Relaxed structures: In0.1875Al0.0625Ga0.75As/In0.125Ga0.875As0.75Sb0.25 on GaAs(001)

Each layer is strained to the substrate's lattice, and an alloy is one quasirandom cell.

Bulk In0.125Ga0.875As0.75Sb0.25, strained in its (001) plane (12 As, 14 Ga, 2 In and 4 Sb atoms), relaxed in r2SCAN+rVV10:
32
Lattice="7.9917 0 0 0 7.9917 0 0 0 11.9392" pbc="T T T"
Ga 7.947 0.001 0.711
Ga 7.972 3.995 0.688
Ga 4.014 4.014 0.872
In 4.022 7.975 0.943
As 1.947 4.062 2.166
As 6.044 3.978 2.259
As 1.831 7.921 2.266
As 6.149 0.024 2.355
Ga 1.869 5.966 3.688
Ga 6.105 5.989 3.677
In 1.984 2.023 3.784
Ga 6.04 2.004 3.771
Sb 3.999 6.005 5.189
As 7.971 5.995 5.217
As 4.111 1.978 5.294
As 7.9 1.994 5.308
Ga 7.902 4.014 6.615
Ga 4.114 3.929 6.739
Ga 7.976 7.977 6.695
Ga 4.012 0.058 6.814
As 1.948 0.017 8.185
As 6.044 0.001 8.197
Sb 1.953 3.985 8.164
As 6.069 3.996 8.184
Ga 6.106 2.004 9.618
Ga 6.098 5.988 9.599
Ga 1.872 1.923 9.704
Ga 1.886 6.075 9.682
Sb 4.009 2.051 11.14
Sb 4.023 5.942 11.112
As 7.962 1.981 11.207
As 7.954 6.011 11.187

A superlattice of the two layers (1 Al, 43 As, 38 Ga, 9 In and 5 Sb atoms), relaxed in r2SCAN:
96
Lattice="7.9917 0 0 0 7.9917 0 0 0 35.3471" pbc="T T T"
Ga 3.994 3.911 0.709
Ga 0.011 3.989 0.749
In 0.018 7.977 0.694
Ga 3.999 0.081 0.754
As 5.977 3.916 2.111
As 5.923 0.097 2.212
As 2.027 3.975 2.172
As 2.086 0.013 2.271
Ga 2.058 5.961 3.636
Ga 2.02 2.025 3.665
Ga 5.971 2.039 3.658
In 5.956 5.97 3.67
As 7.988 2.095 5.037
As 3.996 2.014 5.129
As 0.112 5.897 5.092
As 3.904 5.994 5.224
In 0.012 0.014 6.58
Ga 3.976 0.026 6.596
Al 0.019 3.985 6.575
Ga 3.981 3.983 6.585
As 2.01 3.983 8.01
As 5.982 3.998 7.985
As 2.088 0.009 8.119
As 5.898 7.991 8.094
Ga 2.034 2.03 9.461
Ga 5.947 2.031 9.46
Ga 2.038 5.959 9.467
Ga 5.948 5.961 9.465
As 0.008 2.074 10.787
As 7.99 5.917 10.815
As 3.974 2.018 10.931
As 3.991 5.979 10.955
In 0.023 0.016 12.346
Ga 0.018 3.977 12.282
Ga 3.967 0.018 12.36
Ga 3.974 3.984 12.376
As 6.026 3.908 13.691
As 5.899 0.106 13.815
As 1.961 3.999 13.787
As 2.084 7.986 13.921
In 6.005 5.963 15.244
Ga 1.998 2.042 15.268
Ga 5.99 2.049 15.261
Ga 1.983 5.948 15.289
As 7.99 2.006 16.701
As 3.996 2.124 16.674
As 3.919 5.875 16.735
As 0.068 5.995 16.807
Ga 0.01 0.036 18.166
In 3.986 0.012 18.176
Ga 3.996 3.994 18.234
Ga 7.988 3.968 18.184
As 1.978 4.035 19.608
As 6.091 0.028 19.679
As 6.009 3.972 19.659
As 1.894 7.951 19.678
Ga 6.079 6.006 21.041
Ga 6.009 1.986 21.144
Ga 1.893 5.975 21.072
In 2.009 2.018 21.228
Sb 4.003 6.008 22.594
As 7.964 6.003 22.569
As 4.126 1.975 22.72
As 7.879 1.989 22.678
Ga 7.896 4.019 23.982
Ga 4.117 3.933 24.145
Ga 7.968 7.974 24.064
Ga 4.012 0.052 24.218
As 1.935 0.015 25.562
Sb 1.942 3.987 25.552
As 6.077 3.996 25.573
As 6.051 7.989 25.58
Ga 6.108 1.998 27.001
Ga 6.104 5.991 26.976
Ga 1.865 1.914 27.087
Ga 1.88 6.084 27.068
Sb 4.01 2.025 28.519
Sb 4.028 5.966 28.483
As 7.957 1.972 28.594
As 7.947 6.015 28.57
Ga 7.968 3.995 29.994
Ga 7.934 7.987 30.047
Ga 4.018 4.017 30.143
In 4.051 7.968 30.301
As 1.962 4.066 31.434
As 6.028 3.977 31.548
As 1.828 7.899 31.581
As 6.17 0.016 31.745
In 1.984 2.031 33.038
Ga 1.881 5.935 32.989
Ga 6.108 5.935 33.028
Ga 6.037 2.051 33.112
As 0.012 5.86 34.534
Sb 3.985 5.999 34.521
As 4.068 1.988 34.583
As 7.94 2.112 34.594
